Relaxed structures from a DFT study of interstitial H in amorphous In-Zn oxide (In:Zn = 1:1)

They can include metastable forms and reference structures, such as a clean host or a free molecule. Learned potentials proposed many of the starting structures, and made any amorphous part.

A periodic cell (HIn36O90Zn36, charge -1), relaxed in r2SCAN:
163
Lattice="12.8171 0 0 0 12.8171 0 0 0 12.8171" pbc="T T T"
O 12.785 1.14 0.124
In 1.914 2.164 0.212
O 1.272 6.014 0.224
Zn 6.833 7.359 0.156
O 11.226 6.148 0.292
In 7.962 2.202 0.443
O 12.678 8.98 0.385
O 4.504 10.44 0.498
O 4.016 2.56 0.561
O 9.754 3.332 0.639
O 7.349 9.157 0.828
Zn 11.324 10.222 0.914
In 5.455 4.393 0.97
O 1.04 11.382 0.975
In 6.404 11.416 0.972
Zn 12.813 7.157 1.074
In 3.112 11.92 1.202
O 6.846 5.871 1.294
O 2.703 7.967 1.313
Zn 2.514 4.94 1.372
Zn 9.57 12.601 1.523
Zn 1.314 9.474 1.635
O 1.166 3.588 1.689
In 9.923 5.073 1.654
O 11.304 11.923 1.997
O 2.348 0.891 2.097
O 6.457 2.734 2.051
In 4.217 8.981 2.115
In 0.297 0.238 2.183
O 8.154 11.381 2.188
O 4.99 12.487 2.279
In 4.501 1.751 2.417
O 9.196 7.007 2.413
O 4.06 4.698 2.545
In 8.414 9.204 2.583
O 10.549 9.382 2.658
O 8.864 1.292 2.844
O 2.75 10.353 2.775
O 0.243 7.853 2.911
Zn 7.549 6.023 3.09
O 11.428 5.153 3.203
O 5.786 9.679 3.173
O 8.648 4.403 3.373
In 11.074 7.425 3.416
In 0.314 3.777 3.542
O 12.315 1.688 3.559
Zn 7.641 2.718 3.61
Zn 8.181 12.543 3.819
In 11.35 10.911 3.89
Zn 10.427 1.478 4.033
Zn 5.11 11.429 3.952
Zn 1.721 7.402 4.062
O 0.45 11.795 4.116
O 4.2 2.124 4.345
In 4.114 5.474 4.409
O 3.746 7.589 4.389
O 1.891 5.419 4.512
O 6.267 6.386 4.481
Zn 5.98 8.299 4.553
O 8.076 8.934 4.621
Zn 2.072 10.718 4.569
O 10.017 12.354 4.672
O 6.73 12.049 4.911
In 10.041 4.831 4.953
Zn 0.16 0.582 5.22
O 10.322 6.872 5.238
Zn 3.357 0.693 5.25
O 3.707 11.637 5.31
O 7.031 2.082 5.44
O 1.612 8.996 5.405
O 10.129 2.78 5.469
O 12.574 3.891 5.533
O 11.228 9.807 5.643
Zn 7.263 10.395 5.735
O 1.712 1.428 5.819
Zn 5.22 2.689 5.85
H 12.812 6.935 6.067
O 4.92 4.571 6.204
O 5.574 9.392 6.151
In 9.452 8.483 6.291
O 8.393 4.817 6.39
In 0.983 5.267 6.52
In 6.72 5.952 6.534
In 3.402 8.22 6.454
Zn 6.968 0.275 6.588
In 12.72 8.729 6.66
O 11.859 0.562 6.816
In 8.453 2.795 6.832
In 10.258 11.943 6.757
O 8.746 10.442 6.975
In 11.714 2.723 7.068
Zn 4.616 11.104 7.074
O 4.275 1.505 7.19
O 8.804 0.62 7.296
O 2.365 6.601 7.428
O 5.033 6.935 7.395
O 7.819 7.612 7.409
In 2.219 1.748 7.768
O 10.91 8.167 7.826
O 3.373 9.817 7.752
O 6.242 11.784 7.836
O 2.195 3.906 7.945
Zn 6.029 8.624 7.853
O 12.26 4.863 8.029
In 3.926 5.168 8.09
O 10.056 2.99 8.32
O 11.262 11.257 8.47
O 0.254 2.076 8.64
O 7.177 2.454 8.575
O 0.76 8.772 8.552
Zn 7.842 10.943 8.694
Zn 5.286 1.909 8.751
O 1.954 12.724 8.89
In 11.74 6.699 9.05
In 12.564 12.786 9.065
In 9.094 1.361 9.329
Zn 10.774 9.609 9.283
In 2.067 10.288 9.324
Zn 1.886 7.239 9.352
O 4.819 3.745 9.513
In 8.239 7.367 9.498
In 0.677 3.907 9.615
O 6.829 5.804 9.599
O 6.113 8.626 9.724
O 8.809 9.478 9.679
Zn 10.147 4.129 9.937
O 9.922 6.034 9.908
O 3.518 6.175 10.027
O 8.375 12.354 10.041
In 6.972 3.85 10.19
O 0.546 5.994 10.221
Zn 5.325 6.878 10.228
O 3.75 10.959 10.308
O 11.012 0.751 10.37
O 5.095 0.874 10.384
Zn 3.322 12.816 10.387
O 11.427 8.28 10.607
O 0.423 11.101 10.572
O 8.837 2.903 10.802
O 2.104 8.555 10.919
Zn 6.658 12.625 10.879
Zn 3.585 4.278 10.966
O 11.795 3.768 11.064
O 1.961 3.26 11.179
Zn 0.217 9.144 11.289
In 4.96 9.697 11.275
Zn 9.956 12.209 11.302
Zn 10.296 7.064 11.701
O 8.386 7.511 11.682
O 6.683 10.848 11.671
In 8.38 9.621 11.761
Zn 12.694 5.209 12.017
Zn 5.162 1.755 12.101
O 6.439 3.354 12.146
O 5.064 7.75 12.078
Zn 0.78 12.243 12.056
O 2.617 0.268 12.172
In 11.04 2.13 12.162
In 2.963 7.1 12.206
O 10.04 10.661 12.37
O 3.866 5.211 12.646
O 9.506 0.76 12.716
O 6.623 0.547 12.786

A periodic cell (HIn36O90Zn36, charge -1), relaxed in HSE06:
163
Lattice="12.8171 0 0 0 12.8171 0 0 0 12.8171" pbc="T T T"
O 12.792 1.141 0.137
Zn 6.835 7.395 0.133
In 1.904 2.168 0.231
O 1.264 6.05 0.243
In 7.98 2.301 0.3
O 11.229 6.141 0.278
O 12.663 8.996 0.397
O 4.537 10.523 0.47
O 4 2.566 0.563
O 9.777 3.372 0.635
O 7.371 9.185 0.804
Zn 11.28 10.236 0.898
In 6.427 11.514 0.929
In 5.443 4.422 0.985
O 1.058 11.395 0.971
Zn 12.764 7.166 1.104
In 3.117 11.959 1.204
O 6.758 5.951 1.312
O 2.722 8.008 1.313
Zn 2.498 4.939 1.382
Zn 1.328 9.492 1.602
Zn 9.579 12.696 1.568
O 1.158 3.584 1.708
In 10.009 5.084 1.707
O 6.465 2.735 1.993
In 4.248 9.056 2.018
O 11.298 11.942 1.999
O 2.333 0.899 2.098
In 0.3 0.212 2.192
O 8.138 11.43 2.163
O 5.006 12.524 2.256
In 4.504 1.784 2.41
O 9.261 6.985 2.471
O 4.054 4.658 2.567
In 8.37 9.246 2.578
O 10.481 9.431 2.589
O 2.776 10.378 2.747
O 8.912 1.283 2.946
O 0.188 7.816 2.936
Zn 7.555 6.055 3.061
O 5.796 9.649 3.144
O 8.594 4.392 3.324
O 11.42 5.027 3.299
O 12.32 1.642 3.567
Zn 7.623 2.691 3.565
In 0.289 3.722 3.556
In 11.042 7.598 3.585
Zn 8.218 12.514 3.845
In 11.338 10.889 3.874
Zn 5.16 11.421 3.91
Zn 10.454 1.49 4.114
Zn 1.704 7.405 4.07
O 0.424 11.747 4.122
O 4.237 2.07 4.344
In 4.099 5.488 4.403
O 1.906 5.452 4.513
O 6.265 6.388 4.47
O 3.766 7.583 4.462
Zn 5.883 8.289 4.545
O 8.094 8.93 4.603
Zn 2.089 10.71 4.553
O 10.055 12.302 4.724
In 9.901 4.833 4.907
O 6.759 12.021 4.915
Zn 0.15 0.566 5.229
Zn 3.456 0.633 5.28
O 10.254 6.792 5.287
O 11.28 9.363 5.286
O 3.768 11.566 5.281
O 7.034 2.086 5.449
O 1.629 8.986 5.411
O 10.163 2.846 5.516
O 0.082 3.614 5.598
Zn 7.296 10.364 5.743
Zn 5.219 2.717 5.842
O 1.775 1.127 5.904
H 12.811 6.847 6.051
O 4.882 4.589 6.196
O 5.621 9.37 6.165
In 9.437 8.443 6.29
O 8.305 4.798 6.38
In 1.021 5.209 6.505
In 6.681 5.976 6.507
In 3.369 8.186 6.491
Zn 6.932 0.285 6.572
In 12.737 8.643 6.62
O 11.819 0.625 6.814
In 8.438 2.808 6.848
In 10.216 12.065 6.815
O 8.835 10.444 6.944
Zn 4.645 11.04 7.036
In 11.711 2.768 7.106
O 4.291 1.53 7.197
O 8.76 0.666 7.322
O 2.355 6.561 7.439
O 5.025 6.915 7.43
O 7.817 7.597 7.424
In 2.213 1.729 7.764
O 10.934 8.166 7.793
O 3.418 9.766 7.791
O 6.271 11.745 7.811
Zn 6.013 8.6 7.873
O 2.211 3.872 7.99
O 12.259 4.846 7.985
In 3.914 5.159 8.106
O 10.03 3.01 8.351
O 11.326 11.244 8.383
O 0.784 8.771 8.496
O 7.168 2.49 8.597
O 0.255 2.069 8.654
Zn 7.874 10.943 8.67
Zn 5.269 1.942 8.767
O 1.942 12.734 8.917
In 11.707 6.671 9.017
In 12.568 12.79 9.068
Zn 10.79 9.609 9.241
In 2.061 10.262 9.32
In 9.075 1.406 9.358
Zn 1.854 7.22 9.36
O 4.803 3.771 9.531
In 8.227 7.38 9.509
In 0.67 3.888 9.617
O 6.82 5.844 9.675
O 6.12 8.644 9.743
O 8.822 9.484 9.66
O 9.905 6.036 9.892
Zn 10.129 4.13 9.991
O 3.503 6.182 10.037
O 8.381 12.386 10.017
In 6.93 3.89 10.18
O 0.504 5.966 10.186
Zn 5.296 6.91 10.246
O 3.711 10.937 10.334
O 11.007 0.768 10.36
O 5.074 0.885 10.383
Zn 3.313 12.801 10.396
O 11.432 8.264 10.567
O 0.42 11.101 10.561
O 8.771 2.923 10.84
Zn 6.654 12.649 10.838
O 2.061 8.533 10.914
Zn 3.551 4.312 10.99
O 11.788 3.762 11.072
O 1.923 3.306 11.224
Zn 0.191 9.144 11.3
In 4.988 9.733 11.266
Zn 9.937 12.255 11.315
Zn 10.305 7.07 11.689
O 8.401 7.545 11.675
In 8.39 9.644 11.743
O 6.703 10.881 11.655
Zn 12.713 5.222 12.012
Zn 5.159 1.779 12.101
O 6.396 3.417 12.13
O 5.032 7.808 12.09
Zn 0.801 12.238 12.051
O 2.618 0.286 12.181
In 11.083 2.137 12.196
In 2.945 7.123 12.223
O 10.061 10.664 12.299
O 6.662 0.606 12.729
O 9.523 0.807 12.729
O 3.856 5.245 12.67
